Relaxed structures from a DFT study of benzotriazole adsorbed on Si0.5Ge0.5(100)-(2×1), with one H on each dimer atom

They can include metastable forms and reference structures, such as a clean host or a free molecule. Learned potentials proposed many of the starting structures, and made any amorphous part.

A slab (C6Ge28H29N3Si28), relaxed in r2SCAN+rVV10 with the first 32 atoms held:
94
Lattice="11.0667 0 0 0 11.0667 0 0 0 32" pbc="T T F"
H 3.598 0.842 5.015
H 9.121 0.841 5.006
H 4.704 1.916 5.021
H 10.257 1.954 5.036
H 0.807 3.582 5.037
H 6.372 3.599 5.017
H 1.93 4.685 5.029
H 7.483 4.721 5.046
H 9.133 6.326 5.044
H 3.584 6.371 5
H 4.724 7.489 5.036
H 10.237 7.505 5.044
H 0.831 9.102 5.049
H 6.342 9.119 5.042
H 1.928 10.234 5.017
H 7.467 10.225 5.018
Ge 2.767 0 5.959
Ge 8.3 0 5.959
Si 0 2.767 5.959
Ge 5.533 2.767 5.959
Ge 2.767 5.533 5.959
Si 8.3 5.533 5.959
Si 0 8.3 5.959
Si 5.533 8.3 5.959
Si 1.383 1.383 7.343
Ge 6.917 1.383 7.343
Si 4.15 4.15 7.343
Ge 9.683 4.15 7.343
Si 1.383 6.917 7.343
Si 6.917 6.917 7.343
Ge 4.15 9.683 7.343
Ge 9.683 9.683 7.343
Si 2.725 2.808 8.675
Si 0.052 5.513 8.702
Ge 5.533 5.533 8.722
Ge 2.755 8.275 8.741
Si 8.26 8.303 8.689
Si 5.551 11.048 8.715
Ge 11.065 0.043 8.761
Ge 8.33 2.74 8.787
Ge 4.12 1.386 9.985
Ge 9.671 6.902 9.985
Si 1.37 4.131 10.136
Si 6.932 4.162 10.062
Si 1.394 9.695 10.054
Si 9.712 1.396 10.227
Ge 4.163 6.918 10.224
Ge 6.906 9.667 10.169
Si 8.286 5.544 11.349
Si 2.773 11.049 11.345
Ge 5.532 2.778 11.374
Ge 11.058 8.32 11.371
Si 0.034 2.766 11.571
Ge 2.727 5.498 11.623
Si 5.539 8.306 11.64
Ge 8.341 11.056 11.639
Si 1.45 1.276 12.795
Ge 9.636 4.24 12.846
Si 6.997 6.838 12.831
Si 4.076 9.771 12.837
Ge 6.832 1.44 12.938
Ge 1.294 6.993 12.948
Si 9.782 9.605 12.916
Ge 4.227 4.089 12.962
Si 4.995 0.451 14.107
Ge 3.251 2.162 14.111
Si 6.081 5.085 14.111
Si 10.527 6.047 14.139
Ge 8.798 7.778 14.124
Ge 2.272 8.884 14.146
Si 0.513 10.592 14.067
Ge 7.783 3.328 14.16
H 5.327 0.052 15.508
H 5.769 5.538 15.492
H 10.853 5.633 15.536
H 0.168 11.029 15.453
H 2.769 2.441 15.55
H 8.202 2.989 15.6
H 8.363 8.143 15.551
H 2.68 8.572 15.587
H 2.157 4.275 16.56
N 2.836 4.896 16.969
N 2.568 6.222 17.044
H 4.488 2.493 17.262
C 4.083 4.624 17.435
C 4.857 3.469 17.549
N 3.589 6.825 17.552
C 4.562 5.891 17.816
C 6.135 3.64 18.049
H 6.778 2.775 18.153
C 5.854 6.042 18.324
C 6.628 4.904 18.428
H 6.225 7.018 18.609
H 7.639 4.977 18.81

A slab (C6Ge28H29N3Si28), relaxed in r2SCAN+rVV10 with the first 32 atoms held:
94
Lattice="11.0667 0 0 0 11.0667 0 0 0 32" pbc="T T F"
H 3.598 0.842 5.015
H 9.121 0.841 5.006
H 4.704 1.916 5.021
H 10.257 1.954 5.036
H 0.807 3.582 5.037
H 6.372 3.599 5.017
H 1.93 4.685 5.029
H 7.483 4.721 5.046
H 9.133 6.326 5.044
H 3.584 6.371 5
H 4.724 7.489 5.036
H 10.237 7.505 5.044
H 0.831 9.102 5.049
H 6.342 9.119 5.042
H 1.928 10.234 5.017
H 7.467 10.225 5.018
Ge 2.767 0 5.959
Ge 8.3 0 5.959
Si 0 2.767 5.959
Ge 5.533 2.767 5.959
Ge 2.767 5.533 5.959
Si 8.3 5.533 5.959
Si 0 8.3 5.959
Si 5.533 8.3 5.959
Si 1.383 1.383 7.343
Ge 6.917 1.383 7.343
Si 4.15 4.15 7.343
Ge 9.683 4.15 7.343
Si 1.383 6.917 7.343
Si 6.917 6.917 7.343
Ge 4.15 9.683 7.343
Ge 9.683 9.683 7.343
Si 2.724 2.808 8.675
Si 0.052 5.513 8.701
Ge 5.535 5.532 8.722
Ge 2.754 8.277 8.742
Si 8.258 8.303 8.688
Si 5.548 11.048 8.713
Ge 11.064 0.046 8.761
Ge 8.331 2.741 8.788
Ge 4.12 1.387 9.984
Ge 9.667 6.899 9.983
Si 1.369 4.131 10.135
Si 6.932 4.162 10.065
Si 1.397 9.701 10.055
Si 9.715 1.4 10.23
Ge 4.162 6.917 10.223
Ge 6.904 9.667 10.166
Ge 5.529 2.778 11.372
Si 8.286 5.544 11.356
Ge 11.049 8.326 11.361
Si 2.769 11.06 11.351
Si 0.039 2.769 11.578
Ge 2.735 5.487 11.622
Si 5.538 8.304 11.639
Ge 8.334 11.061 11.632
Si 1.466 1.297 12.814
Si 6.992 6.837 12.838
Si 4.089 9.783 12.832
Ge 6.827 1.438 12.934
Ge 9.634 4.237 12.855
Ge 1.281 6.983 12.926
Si 9.771 9.609 12.906
Ge 4.221 4.071 12.967
Si 4.991 0.461 14.115
Si 6.075 5.076 14.105
Si 10.519 6.054 14.14
Ge 8.793 7.785 14.122
Ge 2.244 8.905 14.089
Si 0.492 10.613 14.053
Ge 3.249 2.174 14.168
Ge 7.779 3.322 14.159
H 5.348 0.03 15.5
H 5.767 5.501 15.494
H 10.868 5.665 15.54
H 0.164 11.008 15.454
H 2.811 2.49 15.598
H 8.184 2.985 15.603
H 8.365 8.155 15.551
H 2.618 8.617 15.557
H 2.257 6.703 16.378
N 2.945 6.142 16.856
N 2.717 4.818 17.034
H 4.511 8.616 16.994
C 4.162 6.497 17.344
C 4.897 7.682 17.382
N 3.736 4.296 17.628
C 4.666 5.284 17.849
C 6.161 7.598 17.936
H 6.773 8.49 17.984
C 5.943 5.22 18.411
C 6.678 6.388 18.441
H 6.333 4.285 18.793
H 7.676 6.382 18.862

A slab (C6Ge28H29N3Si28), relaxed in r2SCAN+rVV10 with the first 32 atoms held:
94
Lattice="11.0667 0 0 0 11.0667 0 0 0 32" pbc="T T F"
H 3.598 0.842 5.015
H 9.121 0.841 5.006
H 4.704 1.916 5.021
H 10.257 1.954 5.036
H 0.807 3.582 5.037
H 6.372 3.599 5.017
H 1.93 4.685 5.029
H 7.483 4.721 5.046
H 9.133 6.326 5.044
H 3.584 6.371 5
H 4.724 7.489 5.036
H 10.237 7.505 5.044
H 0.831 9.102 5.049
H 6.342 9.119 5.042
H 1.928 10.234 5.017
H 7.467 10.225 5.018
Ge 2.767 0 5.959
Ge 8.3 0 5.959
Si 0 2.767 5.959
Ge 5.533 2.767 5.959
Ge 2.767 5.533 5.959
Si 8.3 5.533 5.959
Si 0 8.3 5.959
Si 5.533 8.3 5.959
Si 1.383 1.383 7.343
Ge 6.917 1.383 7.343
Si 4.15 4.15 7.343
Ge 9.683 4.15 7.343
Si 1.383 6.917 7.343
Si 6.917 6.917 7.343
Ge 4.15 9.683 7.343
Ge 9.683 9.683 7.343
Si 2.724 2.808 8.675
Si 0.049 5.514 8.704
Ge 5.532 5.534 8.72
Ge 2.754 8.277 8.741
Si 8.259 8.302 8.689
Si 5.55 11.047 8.715
Ge 11.065 0.045 8.759
Ge 8.332 2.741 8.786
Ge 4.118 1.385 9.984
Ge 9.666 6.901 9.991
Si 1.369 4.131 10.136
Si 6.933 4.165 10.058
Si 1.394 9.7 10.054
Si 9.717 1.399 10.226
Ge 4.162 6.917 10.221
Ge 6.906 9.665 10.17
Si 2.769 11.055 11.35
Ge 5.538 2.775 11.364
Si 8.277 5.544 11.357
Ge 11.058 8.323 11.367
Si 0.036 2.768 11.578
Ge 2.725 5.498 11.622
Si 5.535 8.302 11.639
Ge 8.346 11.058 11.63
Si 1.452 1.282 12.813
Ge 9.634 4.243 12.848
Si 6.988 6.84 12.847
Si 4.076 9.768 12.829
Ge 6.839 1.437 12.926
Ge 4.231 4.082 12.948
Ge 1.291 6.995 12.944
Si 9.782 9.61 12.91
Si 5.012 0.439 14.094
Ge 3.276 2.153 14.113
Si 6.074 5.074 14.12
Si 10.516 6.059 14.13
Ge 8.796 7.789 14.119
Ge 2.272 8.886 14.141
Si 0.511 10.591 14.071
Ge 7.785 3.321 14.157
H 5.347 0.04 15.492
H 5.73 5.475 15.516
H 10.824 5.658 15.526
H 8.373 8.156 15.55
H 0.162 11.019 15.459
H 2.865 2.446 15.57
H 8.192 2.976 15.601
H 2.672 8.575 15.583
H 3.462 4.338 16.404
N 2.847 4.989 16.866
H 0.967 2.744 17.007
N 3.25 6.27 17.05
C 1.584 4.805 17.332
C 0.702 3.724 17.38
N 2.3 6.928 17.621
C 1.238 6.078 17.82
C 10.524 3.978 17.925
H 9.802 3.173 17.982
C 10.163 5.252 18.409
C 11.042 6.315 18.369
H 10.775 7.297 18.738
H 9.171 5.391 18.821

A slab (C6Ge28H29N3Si28), relaxed in r2SCAN+rVV10 with the first 32 atoms held:
94
Lattice="11.0667 0 0 0 11.0667 0 0 0 32" pbc="T T F"
H 3.598 0.842 5.015
H 9.121 0.841 5.006
H 4.704 1.916 5.021
H 10.257 1.954 5.036
H 0.807 3.582 5.037
H 6.372 3.599 5.017
H 1.93 4.685 5.029
H 7.483 4.721 5.046
H 9.133 6.326 5.044
H 3.584 6.371 5
H 4.724 7.489 5.036
H 10.237 7.505 5.044
H 0.831 9.102 5.049
H 6.342 9.119 5.042
H 1.928 10.234 5.017
H 7.467 10.225 5.018
Ge 2.767 0 5.959
Ge 8.3 0 5.959
Si 0 2.767 5.959
Ge 5.533 2.767 5.959
Ge 2.767 5.533 5.959
Si 8.3 5.533 5.959
Si 0 8.3 5.959
Si 5.533 8.3 5.959
Si 1.383 1.383 7.343
Ge 6.917 1.383 7.343
Si 4.15 4.15 7.343
Ge 9.683 4.15 7.343
Si 1.383 6.917 7.343
Si 6.917 6.917 7.343
Ge 4.15 9.683 7.343
Ge 9.683 9.683 7.343
Si 2.726 2.805 8.677
Si 0.051 5.512 8.704
Ge 5.532 5.534 8.72
Ge 2.753 8.276 8.74
Si 8.258 8.303 8.689
Si 5.549 11.048 8.716
Ge 11.064 0.046 8.759
Ge 8.331 2.741 8.785
Ge 4.119 1.385 9.991
Ge 9.665 6.899 9.986
Si 1.369 4.128 10.137
Si 6.931 4.162 10.059
Si 1.397 9.7 10.052
Si 9.715 1.401 10.226
Ge 4.159 6.917 10.221
Ge 6.904 9.666 10.17
Ge 5.533 2.781 11.372
Si 8.277 5.542 11.353
Ge 11.051 8.328 11.36
Si 2.768 11.051 11.355
Si 0.039 2.763 11.579
Ge 2.734 5.486 11.622
Si 5.533 8.302 11.639
Ge 8.339 11.065 11.631
Si 1.461 1.285 12.818
Ge 9.625 4.229 12.848
Si 6.98 6.832 12.837
Si 4.082 9.772 12.839
Ge 6.829 1.439 12.933
Ge 1.289 6.991 12.925
Si 9.78 9.618 12.905
Ge 4.23 4.078 12.967
Si 4.997 0.453 14.109
Ge 3.261 2.167 14.141
Si 6.068 5.084 14.133
Si 10.495 6.073 14.098
Ge 8.777 7.801 14.102
Ge 2.262 8.881 14.129
Si 0.507 10.597 14.073
Ge 7.772 3.325 14.165
H 5.347 0.041 15.5
H 5.75 5.506 15.523
H 10.792 5.705 15.516
H 8.37 8.154 15.54
H 0.162 11.009 15.466
H 2.827 2.47 15.575
H 8.197 2.978 15.603
H 2.655 8.531 15.576
H 1.629 6.094 16.351
N 2.178 5.412 16.85
H 10.788 3.811 16.891
N 3.49 5.66 17.087
C 0.643 3.44 17.32
C 1.82 4.191 17.326
N 4 4.649 17.705
H 10.901 1.559 17.902
C 0.72 2.182 17.887
C 3.017 3.705 17.884
C 1.914 1.683 18.446
C 3.073 2.433 18.459
H 1.914 0.689 18.875
H 3.995 2.058 18.883

A slab (C6Ge28H29N3Si28), relaxed in r2SCAN+rVV10 with the first 32 atoms held:
94
Lattice="11.0667 0 0 0 11.0667 0 0 0 32" pbc="T T F"
H 3.598 0.842 5.015
H 9.121 0.841 5.006
H 4.704 1.916 5.021
H 10.257 1.954 5.036
H 0.807 3.582 5.037
H 6.372 3.599 5.017
H 1.93 4.685 5.029
H 7.483 4.721 5.046
H 9.133 6.326 5.044
H 3.584 6.371 5
H 4.724 7.489 5.036
H 10.237 7.505 5.044
H 0.831 9.102 5.049
H 6.342 9.119 5.042
H 1.928 10.234 5.017
H 7.467 10.225 5.018
Ge 2.767 0 5.959
Ge 8.3 0 5.959
Si 0 2.767 5.959
Ge 5.533 2.767 5.959
Ge 2.767 5.533 5.959
Si 8.3 5.533 5.959
Si 0 8.3 5.959
Si 5.533 8.3 5.959
Si 1.383 1.383 7.343
Ge 6.917 1.383 7.343
Si 4.15 4.15 7.343
Ge 9.683 4.15 7.343
Si 1.383 6.917 7.343
Si 6.917 6.917 7.343
Ge 4.15 9.683 7.343
Ge 9.683 9.683 7.343
Si 2.733 2.804 8.682
Si 0.039 5.514 8.708
Ge 5.529 5.538 8.723
Ge 2.755 8.279 8.738
Si 8.268 8.277 8.682
Si 5.54 11.066 8.712
Ge 0.001 0.048 8.758
Ge 8.335 2.742 8.787
Ge 4.142 1.415 10.028
Ge 9.649 6.875 10.027
Si 1.358 4.124 10.124
Si 6.937 4.171 10.058
Si 1.405 9.708 10.051
Ge 6.9 9.651 10.105
Si 9.721 1.402 10.225
Ge 4.154 6.92 10.224
Si 2.767 0.006 11.362
Ge 5.589 2.809 11.423
Si 8.237 5.523 11.419
Ge 0.005 8.314 11.351
Si 0.032 2.779 11.591
Ge 2.716 5.475 11.604
Si 5.533 8.344 11.602
Ge 8.345 11 11.552
Si 1.461 1.303 12.835
Si 6.956 6.902 12.84
Si 4.076 9.783 12.834
Ge 6.876 1.339 12.875
Ge 9.618 4.235 12.905
Ge 1.283 6.975 12.929
Si 9.795 9.61 12.869
Ge 4.216 4.095 12.968
Si 5.017 0.456 14.097
Ge 8.8 7.822 14.102
Ge 2.26 8.876 14.114
Si 0.504 10.594 14.058
Ge 3.28 2.176 14.155
Si 5.547 5.626 14.238
Si 10.509 6.074 14.157
Ge 8.218 2.753 14.293
H 4.688 6.609 14.969
H 9.106 1.926 15.243
N 6.707 3.348 15.373
H 5.374 0.047 15.489
N 6.421 4.763 15.476
H 8.42 8.264 15.52
H 0.143 10.984 15.453
H 2.872 2.499 15.602
H 10.845 5.704 15.563
H 2.657 8.547 15.563
N 6.927 2.897 16.716
C 6.89 5.193 16.709
H 6.663 7.339 16.7
H 6.062 2.467 17.046
C 6.967 6.464 17.259
C 7.234 4.067 17.467
C 7.444 6.577 18.567
C 7.71 4.178 18.755
H 7.53 7.563 19.009
H 7.976 3.296 19.325
C 7.818 5.46 19.303
H 8.193 5.58 20.311
